Relaxed structures from a DFT study of Si3H8 adsorbed on Ni/Si-terminated NiSi(111) precovered with 1.9 (Cp) per nm²

They can include metastable forms and reference structures, such as a clean host or a free molecule. Learned potentials proposed many of the starting structures, and made any amorphous part.

A slab (C15H23Ni56Si67), relaxed in rev-vdW-DF2 with the first 68 atoms held:
161
Lattice="12.7812 0 0 -2.3901 12.0786 0 0 0 30" pbc="T T F"
Si 12.391 1.375 6
Si 5.402 4.395 6
Si 11.195 7.415 6
Si 4.207 10.434 6
Ni 7.761 0.351 6.214
Ni 0.773 3.371 6.214
Ni 6.566 6.391 6.214
Ni -0.422 9.41 6.214
Si 2.795 2.331 6.349
Si 8.588 5.351 6.349
Si 1.6 8.37 6.349
Si 7.393 11.39 6.349
Si 8.068 2.721 6.425
Si 1.08 5.741 6.425
Si 6.873 8.76 6.425
Si -0.115 11.78 6.425
Ni 10.09 1.681 6.56
Ni 3.102 4.701 6.56
Ni 8.895 7.721 6.56
Ni 1.907 10.74 6.56
Si 5.46 0.657 6.774
Si 11.253 3.677 6.774
Si 4.265 6.697 6.774
Si 10.058 9.716 6.774
Ni 4.741 2.824 7.511
Ni 10.534 5.844 7.511
Ni 3.546 8.863 7.511
Ni 9.339 11.883 7.511
Ni 1.213 1.257 7.78
Ni 7.007 4.277 7.78
Ni 0.018 7.296 7.78
Ni 5.811 10.316 7.78
Si 7.483 0.404 8.517
Si 0.494 3.424 8.517
Si 6.288 6.443 8.517
Si -0.701 9.463 8.517
Ni 8.646 2.4 8.731
Ni 1.658 5.42 8.731
Ni 7.451 8.439 8.731
Ni 0.463 11.459 8.731
Si 10.668 1.36 8.866
Si 3.16 1.75 8.942
Si 3.68 4.379 8.866
Si 8.953 4.77 8.942
Si 9.473 7.399 8.866
Si 1.965 7.789 8.942
Si 2.485 10.419 8.866
Si 7.758 10.809 8.942
Ni 5.182 0.71 9.077
Ni 10.975 3.73 9.077
Ni 3.987 6.749 9.077
Ni 9.78 9.769 9.077
Si 6.345 2.706 9.291
Si -0.643 5.725 9.291
Si 5.15 8.745 9.291
Si -1.838 11.765 9.291
Ni -0.167 1.853 10.028
Ni 5.627 4.873 10.028
Ni -1.362 7.892 10.028
Ni 4.432 10.912 10.028
Ni 9.087 0.286 10.296
Ni 2.099 3.305 10.296
Ni 7.892 6.325 10.296
Ni 0.903 9.345 10.296
Si 8.368 2.453 11.033
Si 1.38 5.472 11.033
Si 7.173 8.492 11.033
Si 0.185 11.512 11.033
Ni 3.728 1.447 11.25
Ni 9.528 4.445 11.233
Ni 2.55 7.491 11.268
Ni 8.34 10.512 11.259
Si 5.739 0.392 11.408
Si 11.047 0.763 11.425
Si 11.536 3.395 11.387
Si 4.577 6.412 11.402
Si 10.321 9.413 11.421
Si 2.842 9.861 11.424
Si 4.061 3.785 11.489
Si 9.839 6.786 11.481
Ni 6.089 2.738 11.602
Ni -0.904 5.738 11.567
Ni 4.858 8.773 11.56
Ni -2.104 11.772 11.567
Si 0.266 7.751 11.733
Si 1.46 1.722 11.82
Si 7.24 4.76 11.773
Si 6.072 10.755 11.776
Ni 6.506 6.93 12.54
Ni 7.652 0.858 12.604
Ni 0.658 3.906 12.614
Ni -0.558 9.94 12.6
Ni 9.917 2.283 12.791
Ni 2.978 5.4 12.799
Ni 8.75 8.328 12.85
Ni 1.736 11.408 12.812
Ni 11.582 0.36 13.625
Si 3.447 1.42 13.641
Si 9.205 4.327 13.636
Ni 3.287 9.454 13.621
Ni 4.64 3.466 13.721
Ni 10.428 6.367 13.699
Si 2.161 7.411 13.651
Si 8.028 10.398 13.665
Si 11.807 2.715 13.934
Ni -0.125 7.702 13.886
Si 5.225 8.345 13.929
Ni 5.676 10.591 13.944
Ni 1.108 1.731 14.04
Si 6.851 2.541 14.045
Ni 6.883 4.761 13.956
Si 4.911 5.856 14.031
Si 10.631 8.711 14.048
Si -1.411 11.581 13.997
Si 3.666 11.741 13.982
Si -0.197 5.495 14.079
Si 9.341 0.565 14.212
Si 2.404 3.73 14.197
Si 8.205 6.565 14.224
Si 1.09 9.72 14.233
C 7.16 1.612 15.732
C -1.092 10.739 15.73
C 6.195 0.396 15.783
C 12.018 3.343 15.754
C 0.184 4.579 15.772
C 10.769 9.493 15.837
C 8.58 0.997 15.944
C 1.629 4.006 15.929
C 0.347 10.183 15.966
H 5.211 0.632 16.218
C 0.107 2.186 16.172
H 9.771 9.716 16.246
C 1.426 2.551 16.267
H 11.087 3.471 16.324
H 12.481 1.215 16.455
H 9.249 1.655 16.523
H 1.003 10.902 16.486
C 4.595 11.417 16.499
H -1.333 11.463 16.531
H 2.227 1.91 16.64
H 6.938 2.321 16.55
H 2.259 4.564 16.637
H -0.053 5.256 16.61
C -1.193 8.52 16.636
C 5.904 11.747 16.587
C 0.098 8.904 16.716
H 4.163 10.471 16.834
H 11.18 7.586 17.028
H 6.682 11.114 17.02
H 0.897 8.331 17.193
H 4.707 0.02 18.8
H 8.031 1.812 18.996
H 4.548 2.181 19.871
Si 5.137 0.81 19.999
Si 7.474 0.98 20.104
H 5.71 11.704 20.06
H 7.838 1.624 21.402
Si 1.938 11.869 21.95
H 2.464 10.474 22.041
H 0.446 11.816 21.964
H 4.793 0.555 23.146

A slab (C15H23Ni56Si67), relaxed in rev-vdW-DF2 with the first 68 atoms held:
161
Lattice="12.7812 0 0 -2.3901 12.0786 0 0 0 30" pbc="T T F"
Si 12.391 1.375 6
Si 5.402 4.395 6
Si 11.195 7.415 6
Si 4.207 10.434 6
Ni 7.761 0.351 6.214
Ni 0.773 3.371 6.214
Ni 6.566 6.391 6.214
Ni -0.422 9.41 6.214
Si 2.795 2.331 6.349
Si 8.588 5.351 6.349
Si 1.6 8.37 6.349
Si 7.393 11.39 6.349
Si 8.068 2.721 6.425
Si 1.08 5.741 6.425
Si 6.873 8.76 6.425
Si -0.115 11.78 6.425
Ni 10.09 1.681 6.56
Ni 3.102 4.701 6.56
Ni 8.895 7.721 6.56
Ni 1.907 10.74 6.56
Si 5.46 0.657 6.774
Si 11.253 3.677 6.774
Si 4.265 6.697 6.774
Si 10.058 9.716 6.774
Ni 4.741 2.824 7.511
Ni 10.534 5.844 7.511
Ni 3.546 8.863 7.511
Ni 9.339 11.883 7.511
Ni 1.213 1.257 7.78
Ni 7.007 4.277 7.78
Ni 0.018 7.296 7.78
Ni 5.811 10.316 7.78
Si 7.483 0.404 8.517
Si 0.494 3.424 8.517
Si 6.288 6.443 8.517
Si -0.701 9.463 8.517
Ni 8.646 2.4 8.731
Ni 1.658 5.42 8.731
Ni 7.451 8.439 8.731
Ni 0.463 11.459 8.731
Si 10.668 1.36 8.866
Si 3.16 1.75 8.942
Si 3.68 4.379 8.866
Si 8.953 4.77 8.942
Si 9.473 7.399 8.866
Si 1.965 7.789 8.942
Si 2.485 10.419 8.866
Si 7.758 10.809 8.942
Ni 5.182 0.71 9.077
Ni 10.975 3.73 9.077
Ni 3.987 6.749 9.077
Ni 9.78 9.769 9.077
Si 6.345 2.706 9.291
Si -0.643 5.725 9.291
Si 5.15 8.745 9.291
Si -1.838 11.765 9.291
Ni -0.167 1.853 10.028
Ni 5.627 4.873 10.028
Ni -1.362 7.892 10.028
Ni 4.432 10.912 10.028
Ni 9.087 0.286 10.296
Ni 2.099 3.305 10.296
Ni 7.892 6.325 10.296
Ni 0.903 9.345 10.296
Si 8.368 2.453 11.033
Si 1.38 5.472 11.033
Si 7.173 8.492 11.033
Si 0.185 11.512 11.033
Ni 3.737 1.429 11.229
Ni 9.543 4.472 11.27
Ni 2.537 7.492 11.266
Ni 8.328 10.507 11.25
Si 5.753 0.386 11.378
Si 11.566 3.39 11.403
Si 4.523 6.395 11.42
Si 9.832 6.841 11.41
Si 10.345 9.46 11.391
Si 2.866 9.823 11.413
Si 11.051 0.765 11.494
Si 4.044 3.769 11.483
Ni 6.085 2.724 11.566
Ni -0.936 5.75 11.552
Ni 4.886 8.752 11.565
Ni -2.091 11.802 11.602
Si 7.259 4.729 11.732
Si 1.449 1.74 11.777
Si 0.268 7.739 11.846
Si 6.058 10.782 11.817
Ni 0.716 3.91 12.542
Ni 7.65 0.89 12.616
Ni 6.432 6.917 12.596
Ni -0.527 9.928 12.613
Ni 9.971 2.377 12.803
Ni 8.715 8.379 12.798
Ni 1.748 11.368 12.764
Ni 2.954 5.309 12.854
Si 3.42 1.317 13.635
Ni 10.278 6.433 13.599
Ni 3.415 9.424 13.611
Si 8.044 10.475 13.64
Ni 11.634 0.436 13.734
Ni 4.633 3.354 13.7
Si 9.153 4.389 13.653
Si 2.234 7.388 13.663
Ni 6.865 4.68 13.884
Si -0.539 5.353 13.907
Si 10.638 8.747 13.923
Si 3.629 11.78 13.931
Ni 1.093 1.73 13.963
Si 11.906 2.839 14.028
Si 4.843 5.693 14.041
Si 5.591 8.563 13.992
Ni 5.709 10.792 14.039
Si 6.784 2.475 14.083
Ni -0.11 7.618 14.088
Si -1.339 11.585 14.093
Si 9.393 0.712 14.201
Si 2.408 3.544 14.237
Si 8.082 6.692 14.228
Si 1.202 9.683 14.185
C 5.901 7.719 15.725
C 10.822 9.377 15.738
C 6.222 0.32 15.755
C 7.166 1.558 15.776
C 4.978 6.476 15.828
C -0.996 10.598 15.759
C 8.613 0.988 15.933
C 0.438 9.991 15.917
C 7.339 7.159 15.963
H 3.979 6.702 16.231
C -1.123 8.212 16.201
C 4.703 11.242 16.172
H 5.288 0.444 16.322
C 0.202 8.549 16.295
H 9.877 9.532 16.279
C 6.022 11.61 16.267
H 11.234 7.25 16.492
H 7.995 7.875 16.484
H 5.66 8.443 16.527
H 4.299 10.268 16.451
H 9.241 1.546 16.642
H 6.927 2.233 16.615
C 5.793 5.499 16.626
H 1.079 10.551 16.615
H 6.825 10.969 16.637
H -1.218 11.267 16.608
C 7.086 5.878 16.707
H 0.987 7.896 16.68
H 5.384 4.562 17.009
H 7.882 5.298 17.178
H 2.125 6.231 18.19
H 3.835 7.718 19.04
Si 3.072 6.463 19.325
H 4.03 5.32 19.381
H -0.485 8.392 20.056
H 1.223 9.776 21.075
Si 0.427 8.522 21.233
Si 1.87 6.678 21.328
H 1.079 5.43 21.564
H 2.822 6.843 22.471
H -0.4 8.636 22.471
